Relaxed structures: In0.0625Ga0.9375As/AlP on GaAs0.1875P0.8125(110)

Each layer is strained to the substrate's lattice, and an alloy is one quasirandom cell.

Bulk In0.0625Ga0.9375As, strained in its (110) plane (In0.0625Ga0.9375As), relaxed in r2SCAN+rVV10:
{"group": "Pmm2", "cell": {"a": 7.744, "b": 8.217, "c": 10.952}, "sites": [["As", "2e", 0.2501, 0, 0.1276], ["As", "2e", 0.2522, 0, 0.625], ["As", "2f", 0.2499, 0.5, 0.6275], ["As", "2f", 0.2602, 0.5, 0.1349], ["As", "2g", 0, 0.2375, 0.8695], ["As", "2g", 0, 0.2499, 0.3776], ["As", "2h", 0.5, 0.2489, 0.3794], ["As", "2h", 0.5, 0.2503, 0.8779], ["Ga", "1a", 0, 0, 0.4978], ["Ga", "1a", 0, 0, 0.9982], ["Ga", "1b", 0, 0.5, 0.4978], ["Ga", "1c", 0.5, 0, 0.4966], ["Ga", "1c", 0.5, 0, 0.9979], ["Ga", "1d", 0.5, 0.5, 0.4982], ["Ga", "1d", 0.5, 0.5, 0.9988], ["Ga", "4i", 0.2517, 0.2483, 0.2499], ["Ga", "4i", 0.253, 0.248, 0.7454], ["In", "1b", 0, 0.5, 0.9947]]}

A superlattice of the two layers (32 Al, 32 As, 30 Ga, 2 In and 32 P atoms), relaxed in r2SCAN:
128
Lattice="7.7442 0 0 0 10.952 0 0 0 31.8647" pbc="T T T"
Ga 3.872 0.042 1.016
In 0 0.077 0.997
As 1.935 4.085 1.032
As 5.81 4.085 1.032
Ga 0 5.524 1.02
Ga 3.872 5.52 1.011
As 2.018 9.48 1.034
As 5.726 9.48 1.034
As 3.872 1.355 3.08
Ga 1.958 2.808 3.109
Ga 5.786 2.808 3.109
As 0 6.834 3.084
As 3.872 6.813 3.088
Ga 1.949 8.237 3.112
Ga 5.796 8.238 3.112
As 0 1.438 3.174
Ga 0 0.037 5.139
Ga 3.872 0.042 5.139
As 1.953 4.123 5.148
As 5.791 4.123 5.148
Ga 0 5.516 5.138
Ga 3.872 5.531 5.139
As 1.938 9.572 5.15
As 5.807 9.572 5.15
As 0 1.441 7.101
As 3.872 1.352 7.198
Ga 1.959 2.802 7.184
Ga 5.785 2.802 7.184
As 0 6.831 7.193
As 3.872 6.811 7.19
Ga 1.948 8.231 7.188
Ga 5.796 8.231 7.188
Ga 0 5.515 9.248
Ga 3.872 0.028 9.25
In 0 0.079 9.272
As 1.934 4.093 9.258
As 5.81 4.093 9.258
Ga 3.872 5.508 9.256
As 2.014 9.49 9.259
As 5.73 9.49 9.259
As 3.872 1.36 11.296
Ga 1.959 2.81 11.336
Ga 5.785 2.81 11.336
As 0 6.831 11.302
As 3.872 6.802 11.325
Ga 1.95 8.228 11.328
Ga 5.795 8.228 11.328
As 0 1.451 11.439
Ga 3.872 0.05 13.348
Ga 0 0.049 13.402
As 1.946 4.117 13.387
As 5.798 4.117 13.387
Ga 0 5.522 13.355
Ga 3.872 5.535 13.385
As 1.936 9.579 13.361
As 5.808 9.579 13.361
As 0 1.357 15.441
As 3.872 1.353 15.403
Ga 1.937 2.787 15.429
Ga 5.807 2.787 15.429
As 0 6.837 15.403
As 3.872 6.849 15.422
Ga 1.934 8.273 15.421
Ga 5.81 8.273 15.421
P 1.937 4.099 17.393
P 5.807 4.099 17.393
Al 0 5.443 17.408
Al 3.872 5.444 17.417
P 1.935 9.576 17.394
P 5.809 9.576 17.394
Al 0 10.917 17.431
Al 3.872 10.917 17.411
P 0 1.359 19.332
P 3.872 1.355 19.323
Al 1.937 2.717 19.313
Al 5.807 2.717 19.313
P 0 6.831 19.322
P 3.872 6.832 19.326
Al 1.936 8.191 19.312
Al 5.808 8.191 19.312
P 1.937 4.094 21.241
P 5.808 4.094 21.241
Al 0 5.459 21.25
Al 3.872 5.458 21.25
P 1.936 9.568 21.241
P 5.808 9.568 21.241
Al 0 10.933 21.249
Al 3.872 10.934 21.25
P 0 1.359 23.169
P 3.872 1.355 23.179
Al 1.937 2.723 23.171
Al 5.808 2.723 23.171
P 0 6.831 23.179
P 3.872 6.832 23.176
Al 1.936 8.197 23.173
Al 5.808 8.197 23.173
P 1.937 4.094 25.101
P 5.807 4.094 25.101
Al 0 5.461 25.111
Al 3.872 5.462 25.104
P 1.936 9.57 25.101
P 5.809 9.57 25.101
Al 0 10.934 25.088
Al 3.872 10.936 25.109
P 3.872 1.349 27.045
P 0 1.351 27.009
Al 1.937 2.716 27.025
Al 5.808 2.716 27.025
P 0 6.833 27.043
P 3.872 6.842 27.027
Al 1.935 8.202 27.033
Al 5.809 8.202 27.033
P 1.943 4.103 28.941
P 5.801 4.103 28.941
Al 3.872 5.456 28.943
Al 0 10.929 28.93
Al 0 5.454 28.972
P 1.936 9.565 28.969
P 5.809 9.565 28.969
Al 3.872 10.928 28.981
P 0 1.445 30.763
P 3.872 1.355 30.908
Al 1.954 2.731 30.858
Al 5.79 2.731 30.858
P 0 6.823 30.904
P 3.872 6.796 30.879
Al 1.949 8.151 30.87
Al 5.796 8.151 30.87
